Relaxed structures from a DFT study of a Si vacancy near the interface of pseudomorphic Si0.75Ge0.25 on Si(001)

They can include metastable forms and reference structures, such as a clean host or a free molecule. Learned potentials proposed many of the starting structures, and made any amorphous part.

A periodic cell (Ge30Si209, charge -3, net moment 1 μB), relaxed in r2SCAN:
239
Lattice="12.174 0 0 0 12.174 0 0 0 32.9198" pbc="T T T"
Si 7.877 0.581 0.661
Si 11.536 1.84 0.673
Si 3.013 3.022 0.689
Si 6.644 4.263 0.654
Ge 10.301 5.466 0.677
Si 1.797 6.676 0.684
Si 5.437 7.915 0.682
Ge 9.082 9.123 0.678
Ge 0.6 10.297 0.666
Si 4.238 11.553 0.693
Si 2.384 4.844 2.041
Si 6.079 6.093 2.026
Ge 12.167 0.015 2.072
Si 3.638 1.207 2.063
Ge 7.286 2.431 2.06
Si 10.942 3.628 2.08
Si 9.72 7.301 2.093
Si 1.207 8.472 2.091
Si 4.835 9.729 2.071
Si 8.446 10.965 2.066
Si 5.45 1.791 3.448
Si 0.58 4.27 3.44
Ge 4.228 5.491 3.423
Si 7.886 6.698 3.417
Si 6.651 10.344 3.449
Si 1.845 0.604 3.455
Si 9.143 3.02 3.458
Si 11.555 7.886 3.457
Si 3.019 9.129 3.454
Ge 10.285 11.558 3.48
Ge 8.519 4.872 4.84
Si 12.164 6.073 4.843
Si 3.599 7.315 4.832
Si 7.282 8.507 4.778
Si 10.959 9.703 4.817
Si 2.455 10.97 4.817
Si 6.077 12.173 4.83
Si 9.71 1.238 4.88
Ge 1.197 2.433 4.857
Ge 4.858 3.623 4.867
Si 7.88 0.637 6.217
Si 10.371 5.461 6.245
Si 1.811 6.679 6.219
Ge 5.47 7.88 6.202
Ge 9.124 9.074 6.197
Ge 0.61 10.364 6.217
Si 4.253 11.613 6.199
Si 11.526 1.823 6.264
Si 3.021 3.047 6.279
Si 6.698 4.25 6.259
Si 0 0.028 7.643
Si 3.656 1.226 7.62
Si 7.304 2.439 7.62
Si 10.957 3.65 7.638
Si 2.427 4.878 7.623
Si 6.08 6.052 7.628
Si 9.72 7.247 7.619
Si 1.208 8.498 7.582
Ge 4.883 9.786 7.602
Ge 8.538 10.975 7.614
Si 1.837 0.63 8.995
Si 5.48 1.856 8.986
Si 9.128 3.032 9.001
Si 0.615 4.266 9.005
Si 4.263 5.446 8.994
Si 7.906 6.651 8.982
Ge 11.556 7.915 9.006
Ge 3.007 9.145 9.004
Si 6.714 10.358 9.008
Si 10.379 11.577 9.027
Ge 6.13 0.033 10.389
Si 9.742 1.217 10.377
Si 1.265 2.456 10.368
Si 4.878 3.65 10.392
Si 8.495 4.847 10.364
Si 0.036 6.078 10.392
Ge 3.671 7.273 10.419
Ge 7.326 8.51 10.389
Si 10.963 9.766 10.418
Si 2.391 10.99 10.385
Ge 10.332 5.513 11.748
Si 7.967 0.636 11.805
Ge 11.604 1.801 11.759
Si 3.06 3.057 11.775
Si 6.702 4.262 11.77
Si 1.821 6.677 11.805
Si 5.514 7.881 11.811
Si 9.152 9.169 11.796
Si 0.622 10.346 11.781
Ge 4.236 11.583 11.781
Si 1.261 8.531 13.141
Si 3.636 1.248 13.171
Si 7.344 2.464 13.15
Ge 10.977 3.666 13.194
Si 2.467 4.871 13.165
Si 6.119 6.072 13.177
Si 9.719 7.346 13.158
Ge 4.906 9.72 13.206
Si 8.555 10.983 13.177
Si 0.033 12.141 13.181
Si 1.852 0.58 14.541
Si 0.67 4.266 14.543
Si 4.286 5.489 14.544
Ge 11.577 7.955 14.531
Si 10.382 11.572 14.549
Ge 5.505 1.835 14.556
Si 9.118 3.085 14.563
Si 7.933 6.714 14.552
Si 3.044 9.113 14.572
Si 6.763 10.367 14.58
Ge 9.756 1.245 15.948
Ge 1.256 2.427 15.943
Si 4.9 3.696 15.943
Si 8.553 4.906 15.937
Si 3.688 7.305 15.932
Si 7.353 8.534 15.94
Si 2.464 10.951 15.929
Ge 0.052 6.084 15.953
Si 10.979 9.782 15.951
Si 6.129 12.161 15.963
Si 3.103 3.068 17.321
Si 6.733 4.29 17.297
Si 10.368 5.489 17.335
Si 1.894 6.719 17.337
Si 5.517 7.929 17.294
Si 9.176 9.139 17.323
Si 0.641 10.367 17.308
Si 4.29 11.561 17.302
Si 7.932 0.6 17.353
Si 11.592 1.861 17.364
Si 0.03 0.012 18.681
Si 3.693 1.228 18.662
Si 7.338 2.463 18.669
Si 11.007 3.701 18.727
Si 2.476 4.882 18.689
Si 6.129 6.106 18.668
Si 9.806 7.326 18.703
Si 1.264 8.547 18.686
Si 4.904 9.743 18.677
Si 8.586 10.952 18.715
Si 1.858 0.628 20.018
Si 5.516 1.839 20.026
Si 9.162 3.065 20.046
Si 4.303 5.493 20.03
Si 7.959 6.713 20.032
Si 6.741 10.346 20.042
Si 0.665 4.345 20.104
Si 11.636 7.941 20.089
Si 3.083 9.15 20.056
Si 10.432 11.54 20.098
Si 6.113 0.008 21.384
Si 9.765 1.224 21.39
Si 1.242 2.452 21.382
Si 4.902 3.662 21.389
Si 8.578 4.902 21.41
Si 3.695 7.3 21.402
Si 7.373 8.528 21.41
Si 2.445 10.991 21.397
Si 0.144 6.198 21.529
Si 11.123 9.748 21.522
Si 7.932 0.604 22.742
Si 11.58 1.845 22.741
Si 3.065 3.041 22.742
Si 6.729 4.281 22.749
Si 5.518 7.942 22.733
Si 4.288 11.548 22.727
Si 10.417 5.537 22.772
Si 9.21 9.137 22.769
Si 1.976 6.902 22.971
Si 0.828 10.271 22.961
Si 12.159 -0.001 24.073
Si 3.63 1.19 24.085
Si 7.304 2.43 24.093
Si 10.976 3.672 24.101
Si 2.473 4.882 24.08
Si 6.119 6.111 24.102
Si 4.58 9.636 24.075
Si 8.453 10.926 24.105
Si 9.909 7.369 24.167
Si 2.131 8.826 24.769
Si 5.458 1.804 25.436
Si 9.132 3.043 25.446
Si 7.982 6.721 25.439
Si 6.523 10.279 25.375
Si 10.314 11.54 25.441
Si 1.785 0.599 25.457
Si 0.628 4.291 25.453
Si 4.273 5.477 25.465
Si 11.853 8.017 25.466
Si 3.431 7.381 26.571
Si 2.284 10.755 26.568
Si 9.706 1.196 26.796
Si 1.194 2.441 26.796
Si 4.854 3.63 26.794
Si 8.5 4.865 26.8
Si 12.145 6.107 26.815
Si 7.225 8.511 26.772
Si 10.915 9.709 26.81
Si 6.014 12.114 26.765
Si 5.31 7.898 28.01
Si 4.115 11.458 28.012
Si 7.85 0.577 28.128
Si 1.819 6.667 28.14
Si 9.058 9.123 28.134
Si 0.567 10.356 28.136
Si 11.536 1.819 28.155
Si 3.02 3.028 28.155
Si 6.663 4.246 28.151
Si 10.32 5.463 28.156
Si 3.596 1.14 29.44
Si 5.991 6.103 29.439
Si 4.804 9.707 29.437
Si 7.26 2.406 29.501
Si 10.92 3.639 29.523
Si 2.409 4.856 29.516
Si 9.682 7.296 29.494
Si 1.183 8.51 29.481
Si 8.475 10.946 29.507
Si 12.145 12.164 29.513
Si 5.416 1.78 30.836
Si 7.83 6.692 30.821
Si 11.527 7.9 30.84
Si 3.012 9.109 30.848
Si 6.625 10.33 30.829
Si 1.797 0.595 30.867
Si 9.084 3.017 30.869
Si 0.585 4.248 30.874
Si 4.226 5.465 30.872
Si 10.31 11.563 30.861
Si 9.708 1.203 32.243
Si 1.194 2.423 32.235
Si 4.823 3.621 32.216
Si 8.443 4.861 32.19
Si 12.157 6.09 32.216
Si 3.616 7.294 32.237
Si 7.228 8.506 32.198
Si 10.921 9.723 32.192
Si 2.444 10.943 32.212
Si 6.045 12.148 32.22

A periodic cell (Ge30Si209, charge -3, net moment 1 μB), relaxed in r2SCAN:
239
Lattice="12.174 0 0 0 12.174 0 0 0 32.9198" pbc="T T T"
Si 7.912 0.598 0.68
Si 11.561 1.853 0.684
Si 3.04 3.033 0.703
Si 6.681 4.285 0.681
Ge 10.343 5.473 0.704
Si 1.828 6.684 0.698
Si 5.47 7.925 0.696
Ge 9.12 9.135 0.702
Ge 0.628 10.308 0.679
Si 4.268 11.567 0.706
Si 6.107 6.108 2.048
Ge 0.012 0.024 2.08
Si 3.658 1.216 2.076
Ge 7.31 2.443 2.077
Si 10.969 3.633 2.1
Si 2.407 4.851 2.054
Si 9.749 7.309 2.112
Si 1.229 8.479 2.101
Si 4.857 9.738 2.08
Si 8.471 10.977 2.082
Ge 4.249 5.498 3.433
Si 7.91 6.71 3.433
Si 1.862 0.611 3.462
Si 5.469 1.798 3.457
Si 9.163 3.029 3.473
Si 0.604 4.276 3.455
Si 11.579 7.894 3.471
Si 3.039 9.136 3.461
Si 6.67 10.352 3.458
Ge 10.306 11.567 3.492
Si 6.088 0.003 4.837
Si 3.611 7.319 4.839
Si 7.295 8.516 4.788
Si 10.973 9.709 4.826
Si 2.466 10.974 4.821
Si 9.721 1.243 4.89
Ge 1.21 2.435 4.867
Ge 4.869 3.627 4.874
Ge 8.531 4.878 4.851
Si 0.003 6.077 4.853
Si 7.888 0.64 6.222
Si 1.821 6.683 6.224
Ge 5.479 7.883 6.206
Ge 9.135 9.08 6.203
Ge 0.62 10.367 6.223
Si 4.261 11.616 6.202
Si 11.535 1.827 6.271
Si 3.031 3.049 6.285
Si 6.706 4.253 6.264
Si 10.381 5.466 6.252
Si -0.001 0.028 7.645
Si 3.656 1.225 7.622
Si 7.303 2.439 7.622
Si 10.957 3.651 7.641
Si 2.428 4.878 7.625
Si 6.079 6.052 7.629
Si 9.721 7.249 7.622
Si 1.208 8.498 7.585
Ge 4.881 9.786 7.603
Ge 8.538 10.977 7.617
Si 1.834 0.631 8.994
Si 5.477 1.855 8.983
Si 9.125 3.032 9
Si 0.613 4.267 9.004
Si 4.26 5.445 8.993
Si 7.904 6.65 8.979
Ge 11.555 7.915 9.007
Ge 3.004 9.144 9.004
Si 6.711 10.356 9.006
Si 10.376 11.576 9.028
Ge 6.117 0.028 10.382
Si 9.732 1.214 10.373
Si 1.252 2.454 10.365
Si 4.866 3.646 10.387
Si 8.486 4.844 10.36
Si 0.026 6.075 10.391
Ge 3.658 7.269 10.416
Ge 7.313 8.504 10.383
Si 10.951 9.762 10.417
Si 2.377 10.987 10.381
Ge 10.321 5.508 11.743
Si 7.951 0.629 11.794
Ge 11.591 1.798 11.754
Si 3.044 3.056 11.768
Si 6.688 4.258 11.76
Si 1.808 6.674 11.802
Si 5.498 7.876 11.804
Si 9.136 9.16 11.787
Si 0.607 10.342 11.778
Ge 4.22 11.58 11.772
Si 7.322 2.454 13.135
Si 1.238 8.525 13.136
Si 3.611 1.244 13.158
Ge 10.956 3.658 13.188
Si 2.447 4.865 13.161
Si 6.095 6.063 13.166
Si 9.699 7.336 13.15
Ge 4.879 9.714 13.193
Si 8.528 10.972 13.162
Si 0.01 12.135 13.173
Si 1.829 0.574 14.53
Ge 5.477 1.834 14.536
Si 9.091 3.07 14.548
Si 0.647 4.258 14.535
Si 4.265 5.479 14.538
Si 7.907 6.701 14.536
Ge 11.553 7.946 14.524
Si 10.351 11.557 14.529
Si 3.019 9.107 14.564
Si 6.731 10.362 14.561
Ge 9.717 1.222 15.926
Ge 1.23 2.418 15.933
Si 4.873 3.684 15.936
Si 8.511 4.885 15.919
Ge 0.018 6.071 15.944
Si 3.658 7.294 15.921
Si 7.314 8.524 15.91
Si 10.945 9.774 15.938
Si 2.433 10.944 15.916
Si 6.087 12.158 15.935
Si 7.879 0.598 17.325
Si 11.556 1.83 17.331
Si 3.078 3.055 17.315
Si 6.699 4.274 17.299
Si 10.32 5.465 17.308
Si 1.862 6.703 17.323
Si 5.488 7.918 17.276
Si 9.125 9.133 17.29
Si 0.608 10.359 17.292
Si 4.258 11.558 17.285
Si 4.876 9.736 18.647
Si 0.002 0.002 18.671
Si 3.659 1.212 18.66
Si 7.298 2.443 18.674
Si 10.952 3.658 18.68
Si 2.442 4.867 18.678
Si 6.083 6.097 18.661
Si 9.734 7.307 18.653
Si 1.223 8.533 18.661
Si 8.521 10.95 18.672
Si 1.834 0.604 20.029
Si 5.473 1.826 20.038
Si 9.131 3.043 20.042
Si 0.606 4.278 20.038
Si 4.259 5.499 20.035
Si 7.908 6.706 20.026
Si 11.558 7.91 20.009
Si 3.058 9.141 20.013
Si 6.696 10.339 20.029
Si 10.358 11.544 20.032
Si 9.748 1.202 21.387
Si 1.218 2.437 21.383
Si 4.861 3.666 21.389
Si 8.537 4.886 21.395
Si 0.049 6.124 21.398
Si 3.603 7.311 21.397
Si 7.305 8.521 21.409
Si 11.012 9.734 21.399
Si 2.394 10.933 21.392
Si 6.073 12.161 21.395
Si 7.913 0.591 22.741
Si 6.698 4.275 22.742
Si 10.384 5.498 22.741
Si 5.443 7.932 22.74
Si 9.169 9.111 22.741
Si 4.227 11.552 22.741
Si 11.591 1.758 22.754
Si 3.016 3.114 22.756
Si 1.733 7.004 22.809
Si 0.716 10.049 22.805
Si 2.392 5.028 24.041
Si 0.041 12.018 24.04
Si 3.624 1.237 24.08
Si 7.305 2.433 24.089
Si 10.984 3.636 24.079
Si 6.102 6.114 24.098
Si 9.895 7.345 24.143
Si 4.717 9.7 24.135
Si 8.507 10.927 24.099
Si 1.806 0.577 25.437
Si 5.464 1.826 25.437
Si 9.145 3.041 25.438
Si 0.625 4.3 25.439
Si 4.243 5.514 25.436
Si 7.98 6.72 25.422
Si 11.868 8.012 25.376
Si 2.739 9.036 25.361
Si 6.63 10.32 25.422
Si 10.367 11.527 25.439
Si 9.751 1.199 26.785
Si 1.216 2.439 26.772
Si 4.856 3.668 26.781
Si 8.53 4.876 26.792
Si 12.171 6.138 26.784
Si 3.615 7.352 26.775
Si 7.304 8.519 26.794
Si 10.983 9.69 26.786
Si 2.427 10.907 26.776
Si 6.072 12.161 26.79
Si 7.91 0.6 28.142
Si 3.04 3.04 28.148
Si 6.69 4.263 28.143
Si 10.36 5.483 28.148
Si 5.463 7.906 28.136
Si 9.138 9.136 28.147
Si 4.24 11.553 28.145
Si 11.57 1.834 28.151
Si 1.829 6.686 28.161
Si 0.603 10.36 28.161
Si 0.004 0.008 29.519
Si 3.652 1.214 29.511
Si 7.298 2.43 29.505
Si 10.954 3.656 29.52
Si 2.436 4.866 29.519
Si 6.075 6.086 29.508
Si 9.729 7.302 29.508
Si 1.22 8.524 29.512
Si 4.873 9.732 29.504
Si 8.52 10.957 29.515
Si 1.829 0.613 30.883
Si 5.474 1.826 30.881
Si 9.122 3.037 30.875
Si 0.614 4.26 30.881
Si 4.258 5.474 30.886
Si 7.9 6.694 30.868
Si 11.562 7.909 30.863
Si 3.053 9.123 30.874
Si 6.689 10.352 30.873
Si 10.348 11.578 30.873
Si 9.736 1.219 32.249
Si 1.219 2.437 32.248
Si 8.494 4.864 32.224
Si 0.017 6.097 32.232
Si 7.274 8.515 32.227
Si 10.951 9.736 32.206
Si 2.474 10.959 32.227
Si 6.084 12.172 32.246
Si 4.861 3.65 32.252
Si 3.65 7.302 32.254

A periodic cell (Ge30Si209, charge -3, net moment 1 μB), relaxed in r2SCAN:
239
Lattice="12.174 0 0 0 12.174 0 0 0 32.9198" pbc="T T T"
Si 7.929 0.571 0.664
Si 11.576 1.825 0.67
Si 3.047 3 0.682
Si 6.685 4.255 0.66
Ge 10.354 5.451 0.697
Si 1.837 6.659 0.69
Si 5.476 7.901 0.684
Ge 9.129 9.111 0.694
Ge 0.638 10.283 0.671
Si 4.285 11.536 0.686
Si 2.414 4.822 2.04
Si 6.111 6.081 2.033
Ge 0.023 0.002 2.073
Si 3.671 1.189 2.06
Ge 7.321 2.419 2.062
Si 10.979 3.608 2.088
Si 9.756 7.288 2.107
Si 1.236 8.456 2.095
Si 4.863 9.715 2.072
Si 8.48 10.955 2.074
Si 5.477 1.782 3.447
Si 0.61 4.26 3.447
Ge 4.253 5.481 3.424
Si 7.912 6.693 3.424
Si 1.874 0.595 3.454
Si 9.17 3.015 3.463
Si 11.583 7.881 3.468
Si 3.044 9.121 3.457
Si 6.675 10.338 3.451
Ge 10.312 11.555 3.487
Ge 8.535 4.866 4.846
Si 0.007 6.064 4.849
Si 3.614 7.305 4.833
Si 7.298 8.503 4.783
Si 10.976 9.699 4.824
Si 2.47 10.962 4.82
Si 6.091 12.165 4.833
Si 9.725 1.233 4.886
Ge 1.216 2.421 4.861
Ge 4.874 3.613 4.868
Si 7.889 0.638 6.221
Si 1.822 6.68 6.223
Ge 5.479 7.88 6.204
Ge 9.134 9.077 6.202
Ge 0.62 10.366 6.223
Si 4.262 11.613 6.202
Si 11.536 1.824 6.269
Si 3.033 3.046 6.282
Si 6.707 4.25 6.263
Si 10.381 5.463 6.251
Si 12.171 0.029 7.648
Si 3.654 1.225 7.624
Si 7.303 2.438 7.624
Si 10.956 3.651 7.641
Si 2.428 4.876 7.625
Si 6.08 6.052 7.63
Si 9.721 7.249 7.624
Si 1.208 8.498 7.587
Ge 4.881 9.785 7.605
Ge 8.536 10.976 7.62
Si 1.828 0.641 8.999
Si 5.473 1.863 8.988
Si 9.121 3.04 9.005
Si 0.609 4.275 9.007
Si 4.257 5.453 8.995
Si 7.901 6.66 8.985
Ge 11.551 7.926 9.012
Ge 3 9.154 9.01
Si 6.706 10.364 9.012
Si 10.371 11.586 9.034
Ge 6.111 0.039 10.392
Si 9.724 1.225 10.383
Si 1.243 2.466 10.373
Si 4.861 3.656 10.393
Si 8.481 4.855 10.367
Si 0.02 6.086 10.396
Ge 3.653 7.278 10.42
Ge 7.31 8.517 10.394
Si 10.947 9.775 10.427
Si 2.371 11 10.389
Si 7.941 0.65 11.809
Ge 11.577 1.822 11.768
Si 3.034 3.076 11.775
Si 6.68 4.276 11.769
Ge 10.312 5.529 11.753
Si 1.8 6.694 11.809
Si 5.49 7.892 11.812
Si 9.131 9.184 11.803
Si 0.599 10.367 11.791
Ge 4.21 11.602 11.784
Si 1.23 8.547 13.145
Si 3.598 1.268 13.172
Si 7.307 2.478 13.152
Ge 10.939 3.685 13.208
Si 2.436 4.886 13.169
Si 6.085 6.082 13.178
Si 9.691 7.358 13.164
Ge 4.868 9.733 13.201
Si 8.524 10.999 13.183
Si 0.001 12.164 13.191
Si 0.636 4.29 14.549
Ge 11.545 7.977 14.538
Si 1.816 0.612 14.553
Ge 5.457 1.871 14.555
Si 9.068 3.107 14.574
Si 4.249 5.509 14.55
Si 7.896 6.727 14.551
Si 3.007 9.134 14.577
Si 6.717 10.386 14.571
Si 10.345 11.601 14.558
Si 6.071 0.013 15.94
Si 3.64 7.323 15.937
Si 7.297 8.549 15.923
Si 2.419 10.975 15.93
Ge 9.715 1.275 15.963
Ge 1.222 2.463 15.962
Si 4.848 3.722 15.962
Si 8.481 4.92 15.955
Ge 0.009 6.103 15.961
Si 10.938 9.808 15.954
Si 7.857 0.636 17.329
Si 6.652 4.331 17.342
Si 10.311 5.495 17.322
Si 1.847 6.743 17.349
Si 5.47 7.948 17.292
Si 9.113 9.161 17.295
Si 0.599 10.395 17.314
Si 4.242 11.596 17.296
Si 11.556 1.904 17.382
Si 3.055 3.119 17.36
Si 12.169 0.049 18.686
Si 3.648 1.257 18.668
Si 7.274 2.48 18.677
Si 2.418 4.936 18.747
Si 6.01 6.151 18.73
Si 9.722 7.334 18.655
Si 1.208 8.57 18.691
Si 4.855 9.769 18.652
Si 8.501 10.983 18.666
Si 10.97 3.745 18.754
Si 1.823 0.682 20.042
Si 9.113 3.068 20.034
Si 7.898 6.723 20.018
Si 11.539 7.924 20.028
Si 3.054 9.176 20.038
Si 6.681 10.369 20.024
Si 10.334 11.585 20.02
Si 5.45 1.883 20.051
Si 0.603 4.436 20.172
Si 4.166 5.624 20.169
Si 6.068 0.028 21.384
Si 9.736 1.231 21.379
Si 1.21 2.514 21.406
Si 4.814 3.72 21.412
Si 8.499 4.887 21.381
Si 7.308 8.541 21.383
Si 10.975 9.765 21.362
Si 2.407 11 21.369
Si 0.073 6.319 21.609
Si 3.451 7.453 21.605
Si 7.915 0.601 22.733
Si 11.592 1.754 22.739
Si 6.676 4.279 22.742
Si 10.346 5.466 22.716
Si 5.468 7.949 22.716
Si 9.16 9.107 22.724
Si 0.711 10.062 22.71
Si 4.237 11.599 22.737
Si 2.979 3.214 22.802
Si 1.52 7.611 23.405
Si 0.062 12.004 24.013
Si 3.623 1.288 24.073
Si 7.303 2.433 24.084
Si 10.981 3.617 24.078
Si 2.33 5.157 24.1
Si 6.055 6.105 24.093
Si 9.745 7.263 24.102
Si 4.87 9.75 24.097
Si 8.542 10.932 24.078
Si 11.762 7.766 25.212
Si 2.969 8.903 25.205
Si 1.833 0.53 25.407
Si 5.477 1.804 25.436
Si 9.15 3.008 25.431
Si 0.639 4.22 25.445
Si 7.906 6.669 25.436
Si 6.713 10.327 25.434
Si 10.404 11.495 25.407
Si 4.239 5.446 25.45
Si 2.441 10.786 26.645
Si 11.059 9.595 26.654
Si 9.768 1.158 26.77
Si 1.224 2.364 26.771
Si 4.879 3.623 26.793
Si 8.527 4.835 26.792
Si 12.163 6.043 26.776
Si 3.68 7.292 26.776
Si 7.32 8.494 26.794
Si 6.094 12.142 26.786
Si 7.932 0.567 28.134
Si 11.579 1.781 28.146
Si 3.048 2.991 28.135
Si 1.84 6.657 28.118
Si 9.207 9.075 28.079
Si 0.637 10.279 28.079
Si 4.236 11.473 28.076
Si 6.704 4.218 28.154
Si 10.356 5.438 28.152
Si 5.494 7.879 28.15
Si 3.654 1.143 29.466
Si 7.32 2.387 29.507
Si 10.965 3.609 29.511
Si 2.443 4.833 29.488
Si 6.094 6.049 29.509
Si 9.746 7.267 29.497
Si 1.236 8.481 29.485
Si 4.886 9.702 29.494
Si 8.565 10.9 29.467
Si 0.024 12.106 29.468
Si 1.836 0.56 30.85
Si 5.478 1.77 30.85
Si 11.58 7.876 30.848
Si 6.722 10.314 30.84
Si 10.374 11.53 30.846
Si 9.138 3.002 30.875
Si 0.627 4.229 30.863
Si 4.262 5.441 30.867
Si 7.917 6.668 30.863
Si 3.062 9.09 30.858
Si 9.761 1.176 32.231
Si 1.231 2.396 32.219
Si 4.865 3.606 32.223
Si 8.508 4.836 32.216
Si 0.03 6.064 32.22
Si 3.658 7.269 32.24
Si 7.284 8.487 32.217
Si 10.965 9.7 32.196
Si 2.484 10.924 32.214
Si 6.109 12.132 32.223

A periodic cell (Ge30Si209, charge -2), relaxed in r2SCAN:
239
Lattice="12.174 0 0 0 12.174 0 0 0 32.9198" pbc="T T T"
Si 7.926 0.572 0.664
Si 11.574 1.826 0.67
Si 3.044 3.001 0.683
Si 6.682 4.257 0.661
Ge 10.351 5.452 0.697
Si 1.834 6.66 0.689
Si 5.473 7.902 0.684
Ge 9.127 9.112 0.694
Ge 0.635 10.285 0.671
Si 4.282 11.537 0.686
Si 2.413 4.824 2.041
Si 6.109 6.083 2.034
Ge 0.021 0.003 2.073
Si 3.669 1.19 2.06
Ge 7.318 2.421 2.063
Si 10.977 3.61 2.088
Si 9.755 7.288 2.105
Si 1.235 8.458 2.094
Si 4.862 9.716 2.072
Si 8.479 10.957 2.074
Si 5.475 1.783 3.448
Si 0.608 4.259 3.448
Ge 4.251 5.481 3.424
Si 7.912 6.694 3.424
Si 1.871 0.595 3.455
Si 9.167 3.015 3.464
Si 11.582 7.882 3.467
Si 3.042 9.122 3.456
Si 6.673 10.339 3.451
Ge 10.31 11.556 3.486
Ge 8.535 4.867 4.846
Si 0.007 6.066 4.849
Si 3.614 7.306 4.834
Si 7.297 8.504 4.784
Si 10.975 9.7 4.824
Si 2.469 10.963 4.821
Si 6.09 12.166 4.834
Si 9.723 1.234 4.887
Ge 1.215 2.422 4.862
Ge 4.873 3.615 4.868
Si 7.888 0.638 6.223
Si 10.382 5.463 6.25
Si 1.822 6.68 6.224
Ge 5.479 7.881 6.204
Ge 9.134 9.078 6.202
Ge 0.619 10.365 6.223
Si 4.261 11.612 6.202
Si 11.536 1.823 6.268
Si 3.032 3.046 6.281
Si 6.708 4.25 6.261
Si 12.171 0.028 7.647
Si 3.655 1.225 7.624
Si 7.302 2.439 7.624
Si 10.957 3.651 7.641
Si 2.429 4.877 7.626
Si 6.081 6.053 7.629
Si 9.723 7.25 7.622
Si 1.209 8.499 7.588
Ge 4.881 9.785 7.605
Ge 8.537 10.976 7.619
Si 1.828 0.639 8.999
Si 5.473 1.861 8.989
Si 9.122 3.039 9.005
Si 0.61 4.274 9.008
Si 4.259 5.453 8.995
Si 7.903 6.659 8.985
Ge 11.552 7.925 9.012
Ge 3.002 9.153 9.01
Si 6.707 10.363 9.012
Si 10.371 11.584 9.034
Ge 6.111 0.037 10.392
Si 9.726 1.225 10.384
Si 1.244 2.465 10.374
Si 4.862 3.655 10.393
Si 8.484 4.856 10.367
Si 0.022 6.086 10.397
Ge 3.656 7.278 10.419
Ge 7.314 8.517 10.393
Si 10.95 9.774 10.426
Si 2.373 10.999 10.389
Si 7.942 0.648 11.808
Ge 11.579 1.82 11.769
Si 3.037 3.074 11.774
Si 6.682 4.275 11.768
Ge 10.316 5.527 11.754
Si 1.803 6.692 11.808
Si 5.493 7.891 11.81
Si 9.134 9.182 11.802
Si 0.6 10.366 11.791
Ge 4.212 11.599 11.783
Si 1.232 8.546 13.146
Si 3.601 1.267 13.172
Si 7.309 2.477 13.151
Ge 10.942 3.684 13.208
Si 2.439 4.885 13.168
Si 6.088 6.082 13.177
Si 9.695 7.357 13.164
Ge 4.87 9.732 13.201
Si 8.526 10.998 13.183
Si 0.003 12.163 13.191
Si 0.639 4.288 14.55
Ge 11.547 7.974 14.539
Si 1.817 0.611 14.553
Ge 5.459 1.869 14.555
Si 9.071 3.105 14.574
Si 4.252 5.507 14.55
Si 7.898 6.725 14.55
Si 3.01 9.133 14.577
Si 6.719 10.384 14.571
Si 10.347 11.599 14.558
Si 6.073 0.012 15.939
Si 3.644 7.322 15.935
Si 7.301 8.547 15.922
Si 2.422 10.973 15.929
Ge 9.718 1.274 15.963
Ge 1.224 2.462 15.962
Si 4.851 3.721 15.961
Si 8.483 4.919 15.954
Ge 0.012 6.102 15.96
Si 10.941 9.806 15.954
Si 7.86 0.634 17.328
Si 6.654 4.329 17.341
Si 10.313 5.494 17.321
Si 1.85 6.741 17.348
Si 5.473 7.947 17.291
Si 9.115 9.16 17.295
Si 0.601 10.393 17.313
Si 4.245 11.594 17.295
Si 11.558 1.903 17.381
Si 3.058 3.118 17.36
Si 12.172 0.048 18.686
Si 3.65 1.256 18.668
Si 7.277 2.479 18.677
Si 2.42 4.935 18.747
Si 6.013 6.149 18.73
Si 9.725 7.333 18.654
Si 1.211 8.568 18.691
Si 4.858 9.768 18.652
Si 8.504 10.982 18.666
Si 10.972 3.745 18.754
Si 1.824 0.681 20.042
Si 9.115 3.067 20.034
Si 7.9 6.723 20.018
Si 11.541 7.923 20.027
Si 3.056 9.174 20.038
Si 6.682 10.369 20.023
Si 10.335 11.585 20.02
Si 5.452 1.882 20.052
Si 0.604 4.435 20.172
Si 4.168 5.624 20.168
Si 6.069 0.027 21.384
Si 9.737 1.23 21.379
Si 1.211 2.513 21.406
Si 4.815 3.72 21.412
Si 8.5 4.886 21.381
Si 7.309 8.54 21.383
Si 10.976 9.764 21.361
Si 2.408 10.998 21.368
Si 0.074 6.318 21.609
Si 3.452 7.451 21.604
Si 7.915 0.6 22.733
Si 11.593 1.754 22.739
Si 6.677 4.279 22.742
Si 10.346 5.466 22.716
Si 5.468 7.949 22.715
Si 9.16 9.107 22.724
Si 0.711 10.06 22.71
Si 4.237 11.599 22.736
Si 2.979 3.215 22.801
Si 1.518 7.612 23.406
Si 0.061 12.003 24.014
Si 3.622 1.289 24.073
Si 7.303 2.433 24.084
Si 10.98 3.617 24.078
Si 2.329 5.158 24.102
Si 6.055 6.105 24.093
Si 9.744 7.263 24.102
Si 4.869 9.75 24.097
Si 8.541 10.932 24.078
Si 11.761 7.767 25.212
Si 2.967 8.904 25.205
Si 1.831 0.531 25.407
Si 5.476 1.805 25.435
Si 9.149 3.009 25.431
Si 0.637 4.221 25.446
Si 7.905 6.67 25.436
Si 6.711 10.328 25.434
Si 10.402 11.495 25.408
Si 4.238 5.447 25.451
Si 2.439 10.787 26.645
Si 11.057 9.596 26.654
Si 9.766 1.159 26.77
Si 1.222 2.365 26.772
Si 4.877 3.624 26.793
Si 8.525 4.836 26.793
Si 12.161 6.045 26.777
Si 3.678 7.293 26.776
Si 7.318 8.495 26.794
Si 6.091 12.143 26.785
Si 7.929 0.568 28.135
Si 11.577 1.782 28.147
Si 3.046 2.993 28.135
Si 1.837 6.658 28.118
Si 9.205 9.075 28.079
Si 0.635 10.28 28.08
Si 4.234 11.474 28.076
Si 6.702 4.22 28.154
Si 10.353 5.439 28.153
Si 5.492 7.88 28.15
Si 3.651 1.145 29.466
Si 7.317 2.389 29.508
Si 10.962 3.611 29.512
Si 2.441 4.835 29.489
Si 6.091 6.051 29.508
Si 9.744 7.269 29.498
Si 1.234 8.482 29.485
Si 4.883 9.704 29.494
Si 8.563 10.902 29.467
Si 0.022 12.107 29.468
Si 1.833 0.562 30.85
Si 11.577 7.877 30.848
Si 6.719 10.315 30.84
Si 10.371 11.531 30.846
Si 5.475 1.772 30.85
Si 9.135 3.003 30.875
Si 0.624 4.23 30.863
Si 4.26 5.442 30.867
Si 7.913 6.669 30.863
Si 3.06 9.091 30.858
Si 9.758 1.178 32.232
Si 1.229 2.397 32.22
Si 4.862 3.608 32.224
Si 8.506 4.837 32.217
Si 0.027 6.066 32.221
Si 3.655 7.271 32.24
Si 7.282 8.489 32.219
Si 10.963 9.702 32.197
Si 2.481 10.926 32.214
Si 6.106 12.134 32.223
